Relaxed structures: P-421m BaS3(100) on P21/c TaON(11-1)

3 cells of BaS3(100) on 2 of TaON(11-1), with [010] along [101]; the film is strained by +1.9% and −5.0% in the plane and +2.5% along its normal. The learned potential PET-MAD placed the film on the substrate, for up to three pairs of terminations. DFT then relaxed up to 6 Å on each side of the interface, with the rest of the substrate held and the rest of the film rigid, and the same atoms of each slab alone.

The interface (18 Ba, 48 N, 48 O, 54 S and 48 Ta atoms), relaxed in r2SCAN+rVV10:
216
Lattice="6.5438 0 0 -0.3362 12.6887 0 0 0 53.76" pbc="T T F"
O 4.089 2.143 7.287
O 0.649 8.487 7.287
N 1.186 1.317 7.584
N 5.754 4.385 7.629
N 4.29 7.661 7.584
N 2.314 10.729 7.629
O 5.665 0.135 8.043
O 2.225 6.479 8.043
Ta 5.869 2.36 8.053
Ta 2.429 8.705 8.053
O 2.901 4.214 8.335
Ta 4.271 5.789 8.296
O 6.005 10.558 8.335
Ta 0.831 12.133 8.296
Ta 2.66 2.187 8.631
Ta 0.931 5.063 8.6
Ta 5.764 8.532 8.631
Ta 4.035 11.407 8.6
N 3.007 0.143 9.066
N 6.111 6.487 9.066
N 0.81 3.153 9.303
N 3.914 9.498 9.303
O 4.774 2.341 9.652
O 1.334 8.686 9.652
O 3.967 6.031 10.227
O 0.528 12.375 10.227
N 1.282 5.365 10.617
N 4.386 11.709 10.617
N 2.562 2.02 10.802
N 5.666 8.365 10.802
Ta 5.969 6.264 11.107
Ta 2.529 12.609 11.107
Ta 1.175 3.397 11.348
O 5.7 4.272 11.317
Ta 4.279 9.741 11.348
O 2.26 10.617 11.317
Ta 4.399 2.723 11.574
Ta 0.959 9.067 11.574
O 6.407 1.862 11.659
O 2.967 8.206 11.659
Ta 2.67 6.247 11.847
Ta 5.774 12.591 11.847
N 3.019 4.136 12.102
N 6.123 10.48 12.102
N 4.255 0.787 12.33
N 0.815 7.132 12.33
O 1.554 0.071 12.661
O 4.658 6.415 12.661
O 0.877 3.72 13.334
O 3.981 10.065 13.334
N 4.733 3.007 13.668
N 1.293 9.351 13.668
N 2.523 6.002 13.898
N 5.626 12.346 13.898
Ta 2.867 3.895 14.155
Ta 5.971 10.239 14.155
Ta 4.587 1.079 14.429
O 2.597 1.918 14.386
Ta 1.147 7.424 14.429
O 5.701 8.262 14.386
Ta 1.284 0.358 14.631
Ta 4.388 6.702 14.631
O 6.378 5.863 14.674
O 2.938 12.207 14.674
Ta 6.108 3.886 14.905
Ta 2.668 10.23 14.905
N 6.453 1.779 15.162
N 3.013 8.124 15.162
N 4.243 4.774 15.392
N 0.803 11.119 15.392
O 1.554 4.061 15.726
O 4.658 10.405 15.726
O 4.317 1.366 16.399
O 0.877 7.71 16.399
N 1.629 0.652 16.733
N 4.733 6.997 16.733
N 5.963 3.648 16.963
N 2.523 9.992 16.963
Ta 6.307 1.541 17.22
Ta 2.867 7.885 17.22
Ta 4.587 5.069 17.494
O 2.597 5.908 17.451
Ta 1.147 11.414 17.494
O 5.701 12.252 17.451
O 3.274 3.509 17.739
Ta 1.284 4.348 17.696
O -0.166 9.853 17.739
Ta 4.388 10.692 17.696
Ta 3.004 1.532 17.97
Ta 6.108 7.876 17.97
N -0.091 5.769 18.227
N 3.013 12.114 18.227
N 1.139 2.42 18.457
N 4.243 8.765 18.457
O 4.994 1.707 18.791
O 1.554 8.051 18.791
O 4.317 5.356 19.464
O 0.877 11.701 19.464
N 1.631 4.63 19.807
N 4.728 10.993 19.781
N 2.859 1.303 20.024
N 5.956 7.627 20.022
Ta 6.305 5.528 20.284
Ta 2.88 11.882 20.265
O 6.032 3.555 20.528
Ta 4.579 9.049 20.532
O 2.581 9.914 20.48
Ta 1.48 2.715 20.586
O 0.169 1.165 20.821
Ta 4.715 2.006 20.786
O 3.274 7.499 20.806
Ta 1.269 8.359 20.755
Ta 3.006 5.509 21.041
Ta 6.092 11.864 21.004
N -0.119 9.757 21.273
N 3.331 3.39 21.357
N 4.581 0.077 21.524
N 1.147 6.414 21.506
O 1.556 12.094 21.827
O 4.98 5.679 21.864
O 4.245 9.403 22.475
O 1.177 3.046 22.575
N 1.64 8.663 22.828
N 5.085 2.27 22.926
N 5.978 11.604 23.041
N 2.831 5.295 23.091
O 6.002 7.524 23.447
Ta -0.25 9.546 23.386
Ta 3.203 3.201 23.473
Ta 5.013 0.338 23.625
Ta 1.473 6.74 23.552
Ta 1.303 12.278 23.734
Ta 4.686 6.012 23.814
O 3.282 11.5 23.845
O 3.014 1.157 23.87
O 0.199 5.216 24.026
Ta 3.078 9.44 24.054
Ta -0.067 3.144 24.168
N 0.31 1.031 24.43
N 3.243 7.403 24.462
N 4.589 4.141 24.577
N 1.181 10.446 24.581
O 4.978 9.562 24.831
O 1.885 3.28 24.991
S 0.891 7.492 26.018
S 5.077 0.025 26.115
S 5.627 6.518 26.459
S 3.201 11.31 26.56
S 6.44 3.226 26.772
Ba 2.481 5.129 26.782
Ba 2.118 1.258 27.069
Ba 6.253 10.15 27.051
S 4.455 7.662 27.705
S 4.757 2.708 27.848
S 3.12 11.176 28.588
S 3.963 4.122 29.086
S 0.532 0.2 29.704
S 0.697 4.628 29.673
S 0.439 8.785 29.817
S 1.86 1.299 30.893
S 1.817 5.712 31.022
Ba 5.065 6.484 30.957
Ba 5.212 2.304 31.146
S 1.58 9.914 31.128
Ba 4.882 10.726 31.243
S 3.06 0.29 32.304
S 2.948 4.52 32.304
S 2.836 8.749 32.304
S 6.316 0.084 33.304
S 6.204 4.314 33.304
S 6.092 8.543 33.304
Ba 1.807 2.305 34.545
Ba 1.695 6.535 34.545
Ba 1.583 10.764 34.545
S 5.048 3.205 34.609
S 4.936 7.434 34.609
S 4.824 11.664 34.609
S 3.927 0.123 35.824
S 3.815 4.353 35.824
S 3.703 8.582 35.824
S 0.672 0.325 36.827
S 0.56 4.554 36.827
S 0.448 8.784 36.827
S 1.831 1.438 38.124
Ba 5.072 2.334 38.067
S 1.719 5.668 38.124
Ba 4.96 6.564 38.067
S 1.607 9.897 38.124
Ba 4.848 10.794 38.067
S 3.06 0.29 39.345
S 2.948 4.52 39.345
S 2.836 8.749 39.345
S 6.316 0.084 40.346
S 6.204 4.314 40.346
S 6.092 8.543 40.346
Ba 1.776 2.278 41.611
S 5.021 3.189 41.607
Ba 1.664 6.507 41.611
S 4.909 7.418 41.607
Ba 1.552 10.737 41.611
S 4.797 11.648 41.607
S 3.928 0.093 42.856
S 3.816 4.323 42.856
S 3.704 8.552 42.856
S 0.744 0.268 43.959
S 0.632 4.498 43.959
S 0.52 8.727 43.959
Ba 5.026 2.298 44.977
Ba 4.914 6.528 44.977
Ba 4.802 10.757 44.977
S 1.934 1.38 45.291
S 1.822 5.609 45.291
S 1.71 9.839 45.291
S 3.186 0.253 46.469
S 3.074 4.482 46.469
S 2.962 8.712 46.469

The strained slab of P-421m BaS3(100) alone (18 Ba and 54 S atoms), relaxed in r2SCAN+rVV10:
72
Lattice="6.5438 0 0 -0.3362 12.6887 0 0 0 33.6" pbc="T T F"
S 6.447 0.145 6.657
S 6.335 4.375 6.657
S 6.223 8.604 6.657
S 5.11 3.256 7.87
S 4.998 7.486 7.87
S 4.886 11.715 7.87
Ba 1.72 2.359 8.131
Ba 1.608 6.588 8.131
Ba 1.496 10.818 8.131
S 4.005 0.154 9.164
S 3.893 4.384 9.164
S 3.781 8.613 9.164
S 0.646 0.319 10.272
S 0.533 4.549 10.272
S 0.422 8.778 10.272
Ba 5.045 2.357 11.475
Ba 4.933 6.586 11.475
Ba 4.821 10.816 11.475
S 1.822 1.446 11.553
S 1.71 5.675 11.553
S 1.598 9.905 11.553
S 3.044 0.318 12.778
S 2.932 4.547 12.778
S 2.82 8.777 12.778
S 6.3 0.112 13.778
S 6.188 4.341 13.778
S 6.076 8.571 13.778
Ba 1.792 2.333 15.019
Ba 1.68 6.562 15.019
Ba 1.568 10.792 15.019
S 5.033 3.232 15.083
S 4.921 7.462 15.083
S 4.809 11.691 15.083
S 3.912 0.151 16.297
S 3.8 4.38 16.297
S 3.688 8.61 16.297
S 0.657 0.352 17.301
S 0.545 4.582 17.301
S 0.433 8.812 17.301
Ba 5.057 2.362 18.541
Ba 4.945 6.591 18.541
Ba 4.833 10.821 18.541
S 1.815 1.466 18.598
S 1.703 5.695 18.598
S 1.591 9.925 18.598
S 3.044 0.318 19.819
S 2.932 4.547 19.819
S 2.82 8.777 19.819
S 6.3 0.112 20.82
S 6.188 4.341 20.82
S 6.076 8.571 20.82
Ba 1.761 2.305 22.085
S 5.006 3.216 22.081
Ba 1.649 6.535 22.085
S 4.894 7.446 22.081
Ba 1.537 10.764 22.085
S 4.782 11.675 22.081
S 3.912 0.121 23.33
S 3.8 4.35 23.33
S 3.688 8.58 23.33
S 0.729 0.296 24.433
S 0.617 4.525 24.433
S 0.505 8.755 24.433
Ba 5.011 2.325 25.451
Ba 4.899 6.555 25.451
Ba 4.787 10.785 25.451
S 1.918 1.407 25.765
S 1.806 5.637 25.765
S 1.694 9.866 25.765
S 3.171 0.28 26.943
S 3.059 4.51 26.943
S 2.947 8.739 26.943
